Relaxed structures from a DFT study of SiO2 (P3121); α-quartz structure, in uniaxial strain normal to (0001)

They can include metastable forms, forms that only their symmetry keeps from distorting, and reference structures, such as a clean host or a free molecule. Many lattices were held, and may come from another functional.

The crystal (SiO2), relaxed in r2SCAN with its uniaxial tensile strain held at 1.2% and no other strain:
{"group": "P3_121", "cell": {"a": 4.915, "c": 5.477}, "sites": [["O", "6c", 0.1464, 0.7331, 0.4536], ["Si", "3a", 0, 0.4705, "2/3"]]}

The crystal (SiO2), relaxed in r2SCAN with its uniaxial tensile strain held at 3% and no other strain:
{"group": "P3_121", "cell": {"a": 4.915, "c": 5.574}, "sites": [["O", "6c", 0.1529, 0.7387, 0.4591], ["Si", "3a", 0, 0.474, "2/3"]]}

The crystal (SiO2), relaxed in r2SCAN with its uniaxial tensile strain held at 6% and no other strain:
{"group": "P3_121", "cell": {"a": 4.915, "c": 5.737}, "sites": [["O", "6c", 0.166, 0.7508, 0.4697], ["Si", "3a", 0, 0.4807, "2/3"]]}

The crystal (SiO2), relaxed in r2SCAN with its uniaxial tensile strain held at 9% and no other strain:
{"group": "P3_121", "cell": {"a": 4.915, "c": 5.899}, "sites": [["O", "6c", 0.1874, 0.7715, 0.4856], ["Si", "3a", 0, 0.4908, "2/3"]]}

The crystal (SiO2), relaxed in r2SCAN with its uniaxial tensile strain held at 12% and no other strain:
{"group": "P3_121", "cell": {"a": 4.915, "c": 6.061}, "sites": [["O", "6c", 0.2085, 0.7894, 0.4991], ["Si", "3a", 0, 0.4997, "2/3"]]}

The crystal (SiO2), relaxed in r2SCAN with its uniaxial tensile strain held at 15% and no other strain:
{"group": "P3_121", "cell": {"a": 4.915, "c": 6.224}, "sites": [["O", "6c", 0.2114, 0.7881, 0.4998], ["Si", "3a", 0, 0.4999, "2/3"]]}

The crystal (SiO2), relaxed in r2SCAN with its uniaxial tensile strain held at 13.5% and no other strain:
{"group": "P3_121", "cell": {"a": 4.915, "c": 6.143}, "sites": [["O", "6c", 0.2099, 0.421, 0.8337], ["Si", "3a", 0, 0.5003, "2/3"]]}

The crystal (SiO2), relaxed in r2SCAN with its uniaxial tensile strain held at 18% and no other strain:
{"group": "P3_121", "cell": {"a": 4.915, "c": 6.386}, "sites": [["O", "6c", 0.2131, 0.7856, 0.4995], ["Si", "3a", 0, 0.4997, "2/3"]]}

The crystal (SiO2), relaxed in r2SCAN with its uniaxial tensile strain held at 21% and no other strain:
{"group": "P3_121", "cell": {"a": 4.915, "c": 6.549}, "sites": [["O", "6c", 0.2144, 0.783, 0.4991], ["Si", "3a", 0, 0.4995, "2/3"]]}

The crystal (SiO2), relaxed in r2SCAN with its uniaxial tensile strain held at 24% and no other strain:
{"group": "P3_121", "cell": {"a": 4.915, "c": 6.711}, "sites": [["O", "6c", 0.2168, 0.7816, 0.4995], ["Si", "3a", 0, 0.4998, "2/3"]]}

The crystal (SiO2), relaxed in r2SCAN with its uniaxial tensile strain held at 27% and no other strain:
{"group": "P3_121", "cell": {"a": 4.915, "c": 6.873}, "sites": [["O", "6c", 0.2188, 0.4391, 0.8339], ["Si", "3a", 0, 0.5003, "2/3"]]}

The crystal (SiO2), relaxed in r2SCAN with its uniaxial tensile strain held at 30% and no other strain:
{"group": "P3_121", "cell": {"a": 4.915, "c": 7.036}, "sites": [["O", "6c", 0.2199, 0.7774, 0.9991], ["Si", "3b", 0, 0.4994, "1/6"]]}

The crystal (SiO2), relaxed in r2SCAN with its uniaxial tensile strain held at 33% and no other strain:
{"group": "P3_121", "cell": {"a": 4.915, "c": 7.198}, "sites": [["O", "6c", 0.2216, 0.4463, 0.8343], ["Si", "3a", 0, 0.5006, "2/3"]]}

The crystal (SiO2), relaxed in r2SCAN with its uniaxial tensile strain held at 36% and no other strain:
{"group": "P3_121", "cell": {"a": 4.915, "c": 7.36}, "sites": [["O", "6c", 0.2236, 0.4493, 0.8339], ["Si", "3a", 0, 0.5005, "2/3"]]}

The crystal (SiO2), relaxed in r2SCAN with its uniaxial tensile strain held at 39% and no other strain:
{"group": "P3_121", "cell": {"a": 4.915, "c": 7.523}, "sites": [["O", "6c", 0.2253, 0.4523, 0.8339], ["Si", "3a", 0, 0.5003, "2/3"]]}

The crystal (SiO2), relaxed in r2SCAN with its uniaxial tensile strain held at 42% and no other strain:
{"group": "P3_121", "cell": {"a": 4.915, "c": 7.685}, "sites": [["O", "6c", 0.2267, 0.772, 0.4997], ["Si", "3a", 0, 0.4998, "2/3"]]}

The crystal (SiO2), relaxed in r2SCAN with its uniaxial tensile strain held at 45% and no other strain:
{"group": "P3_121", "cell": {"a": 4.915, "c": 7.847}, "sites": [["O", "6c", 0.2277, 0.7711, 0.9996], ["Si", "3b", 0, 0.5, "1/6"]]}

The crystal (SiO2), relaxed in r2SCAN with its uniaxial tensile strain held at 48% and no other strain:
{"group": "P3_121", "cell": {"a": 4.915, "c": 8.01}, "sites": [["O", "6c", 0.2288, 0.7706, 0.4999], ["Si", "3a", 0, 0.4999, "2/3"]]}

The crystal (SiO2), relaxed in r2SCAN with its uniaxial tensile strain held at 51% and no other strain:
{"group": "P3_121", "cell": {"a": 4.915, "c": 8.172}, "sites": [["O", "6c", 0.2295, 0.4596, 0.8336], ["Si", "3a", 0, 0.5002, "2/3"]]}

The crystal (SiO2), relaxed in r2SCAN with its uniaxial tensile strain held at 52.5% and no other strain:
{"group": "P3_121", "cell": {"a": 4.915, "c": 8.253}, "sites": [["O", "6c", 0.2294, 0.4607, 0.8342], ["Si", "3a", 0, 0.5002, "2/3"]]}

The crystal (SiO2), relaxed in r2SCAN with its uniaxial tensile strain held at 51% and no other strain:
{"group": "P3_121", "cell": {"a": 4.915, "c": 8.172}, "sites": [["O", "6c", 0.2283, 0.4732, 0.8694], ["Si", "3a", 0, 0.5271, "2/3"]]}

The crystal (SiO2), relaxed in r2SCAN with its uniaxial tensile strain held at 49.5% and no other strain:
{"group": "P3_121", "cell": {"a": 4.915, "c": 8.091}, "sites": [["O", "6c", 0.2294, 0.459, 0.8334], ["Si", "3a", 0, 0.5001, "2/3"]]}

The crystal (SiO2), relaxed in r2SCAN with its uniaxial tensile strain held at 50.25% and no other strain:
{"group": "P3_121", "cell": {"a": 4.915, "c": 8.132}, "sites": [["O", "6c", 0.2298, 0.4597, 0.8336], ["Si", "3a", 0, 0.4999, "2/3"]]}

The crystal (SiO2), relaxed in r2SCAN with its uniaxial tensile strain held at 48.75% and no other strain:
{"group": "P3_121", "cell": {"a": 4.915, "c": 8.05}, "sites": [["O", "6c", 0.2293, 0.7707, 0.5], ["Si", "3a", 0, 0.5001, "2/3"]]}

The crystal (SiO2), relaxed in r2SCAN with its uniaxial tensile strain held at 48% and no other strain:
{"group": "P3_121", "cell": {"a": 4.915, "c": 8.01}, "sites": [["O", "6c", 0.2256, 0.4657, 0.8631], ["Si", "3a", 0, 0.5221, "2/3"]]}

The crystal (SiO2), relaxed in r2SCAN with its uniaxial tensile strain held at 46.5% and no other strain:
{"group": "P3_121", "cell": {"a": 4.915, "c": 7.929}, "sites": [["O", "6c", 0.2284, 0.771, 0.4999], ["Si", "3a", 0, 0.5, "2/3"]]}

The crystal (SiO2), relaxed in r2SCAN with its uniaxial tensile strain held at 47.25% and no other strain:
{"group": "P3_121", "cell": {"a": 4.915, "c": 7.969}, "sites": [["O", "6c", 0.2287, 0.7709, 0.4999], ["Si", "3a", 0, 0.5001, "2/3"]]}

The crystal (SiO2), relaxed in r2SCAN with its uniaxial tensile strain held at 46.5% and no other strain:
{"group": "P3_121", "cell": {"a": 4.915, "c": 7.929}, "sites": [["O", "6c", 0.2251, 0.4633, 0.8593], ["Si", "3a", 0, 0.5188, "2/3"]]}

The crystal (SiO2), relaxed in r2SCAN with its uniaxial tensile strain held at 45.75% and no other strain:
{"group": "P3_121", "cell": {"a": 4.915, "c": 7.888}, "sites": [["O", "6c", 0.2282, 0.7712, 0.9999], ["Si", "3b", 0, 0.5, "1/6"]]}

The crystal (SiO2), relaxed in r2SCAN with its uniaxial tensile strain held at 45.75% and no other strain:
{"group": "P3_121", "cell": {"a": 4.915, "c": 7.888}, "sites": [["O", "6c", 0.2242, 0.4607, 0.3572], ["Si", "3b", 0, 0.5174, "1/6"]]}

The crystal (SiO2), relaxed in r2SCAN with its uniaxial tensile strain held at 45% and no other strain:
{"group": "P3_121", "cell": {"a": 4.915, "c": 7.847}, "sites": [["O", "6c", 0.2241, 0.4591, 0.3546], ["Si", "3b", 0, 0.5159, "1/6"]]}

The crystal (SiO2), relaxed in r2SCAN with its uniaxial tensile strain held at 43.5% and no other strain:
{"group": "P3_121", "cell": {"a": 4.915, "c": 7.766}, "sites": [["O", "6c", 0.2275, 0.7719, 0.4998], ["Si", "3a", 0, 0.5, "2/3"]]}

The crystal (SiO2), relaxed in r2SCAN with its uniaxial tensile strain held at 44.25% and no other strain:
{"group": "P3_121", "cell": {"a": 4.915, "c": 7.807}, "sites": [["O", "6c", 0.2276, 0.7718, 0.5], ["Si", "3a", 0, 0.4999, "2/3"]]}

The crystal (SiO2), relaxed in r2SCAN with its uniaxial tensile strain held at 44.25% and no other strain:
{"group": "P3_121", "cell": {"a": 4.915, "c": 7.807}, "sites": [["O", "6c", 0.2235, 0.4576, 0.852], ["Si", "3a", 0, 0.5137, "2/3"]]}

The crystal (SiO2), relaxed in r2SCAN with its uniaxial tensile strain held at 43.5% and no other strain:
{"group": "P3_121", "cell": {"a": 4.915, "c": 7.766}, "sites": [["O", "6c", 0.2245, 0.4569, 0.8482], ["Si", "3a", 0, 0.5106, "2/3"]]}

The crystal (SiO2), relaxed in r2SCAN with its uniaxial tensile strain held at 42.75% and no other strain:
{"group": "P3_121", "cell": {"a": 4.915, "c": 7.726}, "sites": [["O", "6c", 0.2273, 0.7722, 0.4999], ["Si", "3a", 0, 0.5, "2/3"]]}

The crystal (SiO2), relaxed in r2SCAN with its uniaxial tensile strain held at 42.75% and no other strain:
{"group": "P3_121", "cell": {"a": 4.915, "c": 7.726}, "sites": [["O", "6c", 0.2248, 0.4548, 0.8419], ["Si", "3a", 0, 0.5061, "2/3"]]}

The crystal (SiO2), relaxed in r2SCAN with its uniaxial tensile strain held at 42% and no other strain:
{"group": "P3_121", "cell": {"a": 4.915, "c": 7.685}, "sites": [["O", "6c", 0.2259, 0.4541, 0.8402], ["Si", "3a", 0, 0.5052, "2/3"]]}

The crystal (SiO2), relaxed in r2SCAN with its uniaxial tensile strain held at 40.5% and no other strain:
{"group": "P3_121", "cell": {"a": 4.915, "c": 7.604}, "sites": [["O", "6c", 0.2251, 0.7727, 0.5022], ["Si", "3a", 0, 0.5022, "2/3"]]}

The crystal (SiO2), relaxed in PBEsol with its uniaxial tensile strain held at 1.2% and no other strain:
{"group": "P3_121", "cell": {"a": 4.949, "c": 5.507}, "sites": [["O", "6c", 0.1485, 0.7357, 0.455], ["Si", "3a", 0, 0.4721, "2/3"]]}

The crystal (SiO2), relaxed in PBEsol with its uniaxial tensile strain held at 3% and no other strain:
{"group": "P3_121", "cell": {"a": 4.949, "c": 5.605}, "sites": [["O", "6c", 0.1555, 0.742, 0.961], ["Si", "3b", 0, 0.4759, "1/6"]]}

The crystal (SiO2), relaxed in PBEsol with its uniaxial tensile strain held at 6% and no other strain:
{"group": "P3_121", "cell": {"a": 4.949, "c": 5.769}, "sites": [["O", "6c", 0.17, 0.7555, 0.4726], ["Si", "3a", 0, 0.4831, "2/3"]]}

The crystal (SiO2), relaxed in PBEsol with its uniaxial tensile strain held at 9% and no other strain:
{"group": "P3_121", "cell": {"a": 4.949, "c": 5.932}, "sites": [["O", "6c", 0.1986, 0.7836, 0.9937], ["Si", "3b", 0, 0.4961, "1/6"]]}

The crystal (SiO2), relaxed in PBEsol with its uniaxial tensile strain held at 7.5% and no other strain:
{"group": "P3_121", "cell": {"a": 4.949, "c": 5.85}, "sites": [["O", "6c", 0.1807, 0.766, 0.4807], ["Si", "3a", 0, 0.4881, "2/3"]]}

The crystal (SiO2), relaxed in PBEsol with its uniaxial tensile strain held at 12% and no other strain:
{"group": "P3_121", "cell": {"a": 4.949, "c": 6.095}, "sites": [["O", "6c", 0.2089, 0.4194, 0.8338], ["Si", "3a", 0, 0.5002, "2/3"]]}

The crystal (SiO2), relaxed in PBEsol with its uniaxial tensile strain held at 10.5% and no other strain:
{"group": "P3_121", "cell": {"a": 4.949, "c": 6.013}, "sites": [["O", "6c", 0.208, 0.4171, 0.3337], ["Si", "3b", 0, 0.5002, "1/6"]]}

The crystal (SiO2), relaxed in PBEsol with its uniaxial tensile strain held at 15% and no other strain:
{"group": "P3_121", "cell": {"a": 4.949, "c": 6.258}, "sites": [["O", "6c", 0.212, 0.7879, 0.5], ["Si", "3a", 0, 0.4999, "2/3"]]}

The crystal (SiO2), relaxed in PBEsol with its uniaxial tensile strain held at 18% and no other strain:
{"group": "P3_121", "cell": {"a": 4.949, "c": 6.422}, "sites": [["O", "6c", 0.2138, 0.4284, 0.8336], ["Si", "3a", 0, 0.5002, "2/3"]]}

The crystal (SiO2), relaxed in PBEsol with its uniaxial tensile strain held at 21% and no other strain:
{"group": "P6_422", "cell": {"a": 4.949, "c": 6.585}, "sites": [["O", "6j", 0.2164, 0.4327, 0.5], ["Si", "3c", 0, 0.5, "1/3"]]}

The crystal (SiO2), relaxed in PBEsol with its uniaxial tensile strain held at 24% and no other strain:
{"group": "P3_121", "cell": {"a": 4.949, "c": 6.748}, "sites": [["O", "6c", 0.2176, 0.437, 0.8339], ["Si", "3a", 0, 0.5004, "2/3"]]}

The crystal (SiO2), relaxed in PBEsol with its uniaxial tensile strain held at 27% and no other strain:
{"group": "P3_121", "cell": {"a": 4.949, "c": 6.911}, "sites": [["O", "6c", 0.2191, 0.7781, 0.499], ["Si", "3a", 0, 0.4994, "2/3"]]}

The crystal (SiO2), relaxed in PBEsol with its uniaxial tensile strain held at 30% and no other strain:
{"group": "P3_121", "cell": {"a": 4.949, "c": 7.075}, "sites": [["O", "6c", 0.2218, 0.7771, 0.4996], ["Si", "3a", 0, 0.4997, "2/3"]]}

The crystal (SiO2), relaxed in PBEsol with its uniaxial tensile strain held at 33% and no other strain:
{"group": "P3_121", "cell": {"a": 4.949, "c": 7.238}, "sites": [["O", "6c", 0.2226, 0.7747, 0.4991], ["Si", "3a", 0, 0.4994, "2/3"]]}

The crystal (SiO2), relaxed in PBEsol with its uniaxial tensile strain held at 36% and no other strain:
{"group": "P3_121", "cell": {"a": 4.949, "c": 7.401}, "sites": [["O", "6c", 0.225, 0.451, 0.8336], ["Si", "3a", 0, 0.5002, "2/3"]]}

The crystal (SiO2), relaxed in PBEsol with its uniaxial tensile strain held at 39% and no other strain:
{"group": "P3_121", "cell": {"a": 4.949, "c": 7.564}, "sites": [["O", "6c", 0.2269, 0.7731, 0], ["Si", "3b", 0, 0.4998, "1/6"]]}

The crystal (SiO2), relaxed in PBEsol with its uniaxial tensile strain held at 42% and no other strain:
{"group": "P3_121", "cell": {"a": 4.949, "c": 7.728}, "sites": [["O", "6c", 0.2282, 0.4565, 0.8333], ["Si", "3a", 0, 0.5002, "2/3"]]}

The crystal (SiO2), relaxed in PBEsol with its uniaxial tensile strain held at 45% and no other strain:
{"group": "P3_121", "cell": {"a": 4.949, "c": 7.891}, "sites": [["O", "6c", 0.2293, 0.7701, 0.9999], ["Si", "3b", 0, 0.4998, "1/6"]]}

The crystal (SiO2), relaxed in PBEsol with its uniaxial tensile strain held at 48% and no other strain:
{"group": "P3_121", "cell": {"a": 4.949, "c": 8.054}, "sites": [["O", "6c", 0.231, 0.462, 0.8333], ["Si", "3a", 0, 0.5003, "2/3"]]}

The crystal (SiO2), relaxed in PBEsol with its uniaxial tensile strain held at 51% and no other strain:
{"group": "P3_121", "cell": {"a": 4.949, "c": 8.217}, "sites": [["O", "6c", 0.2321, 0.7671, 0.5], ["Si", "3a", 0, 0.4998, "2/3"]]}

The crystal (SiO2), relaxed in PBEsol with its uniaxial tensile strain held at 54% and no other strain:
{"group": "P3_121", "cell": {"a": 4.949, "c": 8.381}, "sites": [["O", "6c", 0.2346, 0.4696, 0.3336], ["Si", "3b", 0, 0.5005, "1/6"]]}

The crystal (SiO2), relaxed in PBEsol with its uniaxial tensile strain held at 48% and no other strain:
{"group": "P3_121", "cell": {"a": 4.949, "c": 8.054}, "sites": [["O", "6c", 0.2263, 0.4706, 0.8651], ["Si", "3a", 0, 0.5219, "2/3"]]}

The crystal (SiO2), relaxed in PBEsol with its uniaxial tensile strain held at 46.5% and no other strain:
{"group": "P3_121", "cell": {"a": 4.949, "c": 7.973}, "sites": [["O", "6c", 0.2303, 0.7696, 0.4999], ["Si", "3a", 0, 0.5002, "2/3"]]}

The crystal (SiO2), relaxed in PBEsol with its uniaxial tensile strain held at 47.25% and no other strain:
{"group": "P3_121", "cell": {"a": 4.949, "c": 8.013}, "sites": [["O", "6c", 0.2305, 0.7689, 0.5], ["Si", "3a", 0, 0.4997, "2/3"]]}

The crystal (SiO2), relaxed in PBEsol with its uniaxial tensile strain held at 46.5% and no other strain:
{"group": "P3_121", "cell": {"a": 4.949, "c": 7.973}, "sites": [["O", "6c", 0.2248, 0.4665, 0.8615], ["Si", "3a", 0, 0.5193, "2/3"]]}

The crystal (SiO2), relaxed in PBEsol with its uniaxial tensile strain held at 45.75% and no other strain:
{"group": "P3_121", "cell": {"a": 4.949, "c": 7.932}, "sites": [["O", "6c", 0.2299, 0.77, 0.4999], ["Si", "3a", 0, 0.5001, "2/3"]]}

The crystal (SiO2), relaxed in PBEsol with its uniaxial tensile strain held at 45.75% and no other strain:
{"group": "P3_121", "cell": {"a": 4.949, "c": 7.932}, "sites": [["O", "6c", 0.2245, 0.4653, 0.8596], ["Si", "3a", 0, 0.5178, "2/3"]]}

The crystal (SiO2), relaxed in PBEsol with its uniaxial tensile strain held at 45% and no other strain:
{"group": "P3_121", "cell": {"a": 4.949, "c": 7.891}, "sites": [["O", "6c", 0.2241, 0.4637, 0.3578], ["Si", "3b", 0, 0.5166, "1/6"]]}

The crystal (SiO2), relaxed in PBEsol with its uniaxial tensile strain held at 43.5% and no other strain:
{"group": "P3_121", "cell": {"a": 4.949, "c": 7.809}, "sites": [["O", "6c", 0.2288, 0.7709, 0.4999], ["Si", "3a", 0, 0.4999, "2/3"]]}

The crystal (SiO2), relaxed in PBEsol with its uniaxial tensile strain held at 44.25% and no other strain:
{"group": "P3_121", "cell": {"a": 4.949, "c": 7.85}, "sites": [["O", "6c", 0.2293, 0.7706, 0.4998], ["Si", "3a", 0, 0.5001, "2/3"]]}

The crystal (SiO2), relaxed in PBEsol with its uniaxial tensile strain held at 44.25% and no other strain:
{"group": "P3_121", "cell": {"a": 4.949, "c": 7.85}, "sites": [["O", "6c", 0.2243, 0.462, 0.8553], ["Si", "3a", 0, 0.5148, "2/3"]]}

The crystal (SiO2), relaxed in PBEsol with its uniaxial tensile strain held at 43.5% and no other strain:
{"group": "P3_121", "cell": {"a": 4.949, "c": 7.809}, "sites": [["O", "6c", 0.2243, 0.461, 0.8525], ["Si", "3a", 0, 0.5131, "2/3"]]}

The crystal (SiO2), relaxed in PBEsol with its uniaxial tensile strain held at 42.75% and no other strain:
{"group": "P3_121", "cell": {"a": 4.949, "c": 7.769}, "sites": [["O", "6c", 0.2285, 0.7713, 0.9999], ["Si", "3b", 0, 0.4999, "1/6"]]}

The crystal (SiO2), relaxed in PBEsol with its uniaxial tensile strain held at 42.75% and no other strain:
{"group": "P3_121", "cell": {"a": 4.949, "c": 7.769}, "sites": [["O", "6c", 0.2235, 0.4601, 0.3499], ["Si", "3b", 0, 0.5111, "1/6"]]}

The crystal (SiO2), relaxed in PBEsol with its uniaxial tensile strain held at 42% and no other strain:
{"group": "P3_121", "cell": {"a": 4.949, "c": 7.728}, "sites": [["O", "6c", 0.2241, 0.458, 0.8457], ["Si", "3a", 0, 0.5085, "2/3"]]}

The crystal (SiO2), relaxed in PBEsol with its uniaxial tensile strain held at 40.38% and no other strain:
{"group": "P3_121", "cell": {"a": 4.949, "c": 7.64}, "sites": [["O", "6c", 0.2263, 0.7711, 0.4997], ["Si", "3a", 0, 0.5005, "2/3"]]}

The crystal (SiO2), relaxed in RPBE with its uniaxial tensile strain held at 1.2% and no other strain:
{"group": "P3_121", "cell": {"a": 5.098, "c": 5.646}, "sites": [["O", "6c", 0.1856, 0.7692, 0.4819], ["Si", "3a", 0, 0.4894, "2/3"]]}

The crystal (SiO2), relaxed in RPBE with its uniaxial tensile strain held at 3% and no other strain:
{"group": "P3_121", "cell": {"a": 5.098, "c": 5.746}, "sites": [["O", "6c", 0.2085, 0.7911, 0.4999], ["Si", "3a", 0, 0.4999, "2/3"]]}

The crystal (SiO2), relaxed in RPBE with its uniaxial tensile strain held at 6% and no other strain:
{"group": "P3_121", "cell": {"a": 5.098, "c": 5.914}, "sites": [["O", "6c", 0.2107, 0.4216, 0.8333], ["Si", "3a", 0, 0.5, "2/3"]]}

The crystal (SiO2), relaxed in RPBE with its uniaxial tensile strain held at 4.5% and no other strain:
{"group": "P3_121", "cell": {"a": 5.098, "c": 5.83}, "sites": [["O", "6c", 0.2092, 0.4194, 0.8337], ["Si", "3a", 0, 0.5002, "2/3"]]}

The crystal (SiO2), relaxed in RPBE with its uniaxial tensile strain held at 3.75% and no other strain:
{"group": "P3_121", "cell": {"a": 5.098, "c": 5.788}, "sites": [["O", "6c", 0.2087, 0.4185, 0.8338], ["Si", "3a", 0, 0.5002, "2/3"]]}

The crystal (SiO2), relaxed in RPBE with its uniaxial tensile strain held at 9% and no other strain:
{"group": "P3_121", "cell": {"a": 5.098, "c": 6.081}, "sites": [["O", "6c", 0.2125, 0.4257, 0.3336], ["Si", "3b", 0, 0.5001, "1/6"]]}

The crystal (SiO2), relaxed in RPBE with its uniaxial tensile strain held at 12% and no other strain:
{"group": "P6_422", "cell": {"a": 5.098, "c": 6.248}, "sites": [["O", "6j", 0.2148, 0.4297, 0.5], ["Si", "3c", 0, 0.5, "1/3"]]}

The crystal (SiO2), relaxed in RPBE with its uniaxial tensile strain held at 15% and no other strain:
{"group": "P3_121", "cell": {"a": 5.098, "c": 6.416}, "sites": [["O", "6c", 0.2161, 0.4336, 0.3339], ["Si", "3b", 0, 0.5004, "1/6"]]}

The crystal (SiO2), relaxed in RPBE with its uniaxial tensile strain held at 18% and no other strain:
{"group": "P3_121", "cell": {"a": 5.098, "c": 6.583}, "sites": [["O", "6c", 0.2179, 0.7804, 0.4994], ["Si", "3a", 0, 0.4997, "2/3"]]}

The crystal (SiO2), relaxed in RPBE with its uniaxial tensile strain held at 21% and no other strain:
{"group": "P3_121", "cell": {"a": 5.098, "c": 6.75}, "sites": [["O", "6c", 0.2196, 0.7785, 0.4993], ["Si", "3a", 0, 0.4996, "2/3"]]}

The crystal (SiO2), relaxed in RPBE with its uniaxial tensile strain held at 24% and no other strain:
{"group": "P3_121", "cell": {"a": 5.098, "c": 6.918}, "sites": [["O", "6c", 0.221, 0.7764, 0.499], ["Si", "3a", 0, 0.4994, "2/3"]]}

The crystal (SiO2), relaxed in RPBE with its uniaxial tensile strain held at 27% and no other strain:
{"group": "P3_121", "cell": {"a": 5.098, "c": 7.085}, "sites": [["O", "6c", 0.2232, 0.4479, 0.8338], ["Si", "3a", 0, 0.5003, "2/3"]]}

The crystal (SiO2), relaxed in RPBE with its uniaxial tensile strain held at 30% and no other strain:
{"group": "P3_121", "cell": {"a": 5.098, "c": 7.252}, "sites": [["O", "6c", 0.2249, 0.7741, 0.4996], ["Si", "3a", 0, 0.4996, "2/3"]]}

The crystal (SiO2), relaxed in RPBE with its uniaxial tensile strain held at 33% and no other strain:
{"group": "P3_121", "cell": {"a": 5.098, "c": 7.42}, "sites": [["O", "6c", 0.2262, 0.4535, 0.3335], ["Si", "3b", 0, 0.5003, "1/6"]]}

The crystal (SiO2), relaxed in RPBE with its uniaxial tensile strain held at 39% and no other strain:
{"group": "P3_121", "cell": {"a": 5.098, "c": 7.755}, "sites": [["O", "6c", 0.2289, 0.4583, 0.8332], ["Si", "3a", 0, 0.5004, "2/3"]]}

The crystal (SiO2), relaxed in RPBE with its uniaxial tensile strain held at 42% and no other strain:
{"group": "P3_121", "cell": {"a": 5.098, "c": 7.922}, "sites": [["O", "6c", 0.2295, 0.769, 0.4996], ["Si", "3a", 0, 0.4994, "2/3"]]}

The crystal (SiO2), relaxed in RPBE with its uniaxial tensile strain held at 45% and no other strain:
{"group": "P3_121", "cell": {"a": 5.098, "c": 8.089}, "sites": [["O", "6c", 0.2308, 0.7676, 0.9989], ["Si", "3b", 0, 0.5001, "1/6"]]}

The crystal (SiO2), relaxed in RPBE with its uniaxial tensile strain held at 45% and no other strain:
{"group": "P3_121", "cell": {"a": 5.098, "c": 8.089}, "sites": [["O", "6c", 0.2311, 0.7591, 0.9643], ["Si", "3b", 0, 0.4713, "1/6"]]}

The crystal (SiO2), relaxed in RPBE with its uniaxial tensile strain held at 43.5% and no other strain:
{"group": "P3_121", "cell": {"a": 5.098, "c": 8.006}, "sites": [["O", "6c", 0.2303, 0.7684, 0.4992], ["Si", "3a", 0, 0.5, "2/3"]]}

The crystal (SiO2), relaxed in RPBE with its uniaxial tensile strain held at 42.75% and no other strain:
{"group": "P3_121", "cell": {"a": 5.098, "c": 7.964}, "sites": [["O", "6c", 0.2301, 0.7688, 0.4994], ["Si", "3a", 0, 0.4999, "2/3"]]}

The crystal (SiO2), relaxed in RPBE with its uniaxial tensile strain held at 42% and no other strain:
{"group": "P3_121", "cell": {"a": 5.098, "c": 7.922}, "sites": [["O", "6c", 0.2282, 0.7632, 0.4702], ["Si", "3a", 0, 0.4761, "2/3"]]}

The crystal (SiO2), relaxed in RPBE with its uniaxial tensile strain held at 40.5% and no other strain:
{"group": "P3_121", "cell": {"a": 5.098, "c": 7.838}, "sites": [["O", "6c", 0.2293, 0.7699, 0.4997], ["Si", "3a", 0, 0.4997, "2/3"]]}

The crystal (SiO2), relaxed in RPBE with its uniaxial tensile strain held at 41.25% and no other strain:
{"group": "P3_121", "cell": {"a": 5.098, "c": 7.88}, "sites": [["O", "6c", 0.2298, 0.7696, 0.4994], ["Si", "3a", 0, 0.5002, "2/3"]]}

The crystal (SiO2), relaxed in RPBE with its uniaxial tensile strain held at 40.5% and no other strain:
{"group": "P3_121", "cell": {"a": 5.098, "c": 7.838}, "sites": [["O", "6c", 0.2277, 0.7658, 0.4737], ["Si", "3a", 0, 0.4788, "2/3"]]}

The crystal (SiO2), relaxed in RPBE with its uniaxial tensile strain held at 39.75% and no other strain:
{"group": "P3_121", "cell": {"a": 5.098, "c": 7.796}, "sites": [["O", "6c", 0.2291, 0.7703, 0.4998], ["Si", "3a", 0, 0.4998, "2/3"]]}

The crystal (SiO2), relaxed in RPBE with its uniaxial tensile strain held at 39.75% and no other strain:
{"group": "P3_121", "cell": {"a": 5.098, "c": 7.796}, "sites": [["O", "6c", 0.2276, 0.7663, 0.4757], ["Si", "3a", 0, 0.4804, "2/3"]]}

The crystal (SiO2), relaxed in RPBE with its uniaxial tensile strain held at 39% and no other strain:
{"group": "P3_121", "cell": {"a": 5.098, "c": 7.755}, "sites": [["O", "6c", 0.2276, 0.7672, 0.4778], ["Si", "3a", 0, 0.4823, "2/3"]]}

The crystal (SiO2), relaxed in RPBE with its uniaxial tensile strain held at 37.5% and no other strain:
{"group": "P3_121", "cell": {"a": 5.098, "c": 7.671}, "sites": [["O", "6c", 0.2285, 0.4571, 0.8332], ["Si", "3a", 0, 0.5002, "2/3"]]}

The crystal (SiO2), relaxed in RPBE with its uniaxial tensile strain held at 38.25% and no other strain:
{"group": "P3_121", "cell": {"a": 5.098, "c": 7.713}, "sites": [["O", "6c", 0.2287, 0.7708, 0.5], ["Si", "3a", 0, 0.4996, "2/3"]]}

The crystal (SiO2), relaxed in RPBE with its uniaxial tensile strain held at 38.25% and no other strain:
{"group": "P3_121", "cell": {"a": 5.098, "c": 7.713}, "sites": [["O", "6c", 0.2273, 0.7683, 0.4806], ["Si", "3a", 0, 0.4847, "2/3"]]}

The crystal (SiO2), relaxed in RPBE with its uniaxial tensile strain held at 37.5% and no other strain:
{"group": "P3_121", "cell": {"a": 5.098, "c": 7.671}, "sites": [["O", "6c", 0.2271, 0.7688, 0.4829], ["Si", "3a", 0, 0.4866, "2/3"]]}

The crystal (SiO2), relaxed in RPBE with its uniaxial tensile strain held at 36.75% and no other strain:
{"group": "P3_121", "cell": {"a": 5.098, "c": 7.629}, "sites": [["O", "6c", 0.2282, 0.4566, 0.8333], ["Si", "3a", 0, 0.5001, "2/3"]]}

The crystal (SiO2), relaxed in RPBE with its uniaxial tensile strain held at 36.75% and no other strain:
{"group": "P3_121", "cell": {"a": 5.098, "c": 7.629}, "sites": [["O", "6c", 0.2272, 0.7689, 0.4853], ["Si", "3a", 0, 0.4886, "2/3"]]}

The crystal (SiO2), relaxed in RPBE with its uniaxial tensile strain held at 36% and no other strain:
{"group": "P3_121", "cell": {"a": 5.098, "c": 7.587}, "sites": [["O", "6c", 0.2274, 0.7711, 0.4959], ["Si", "3a", 0, 0.4969, "2/3"]]}
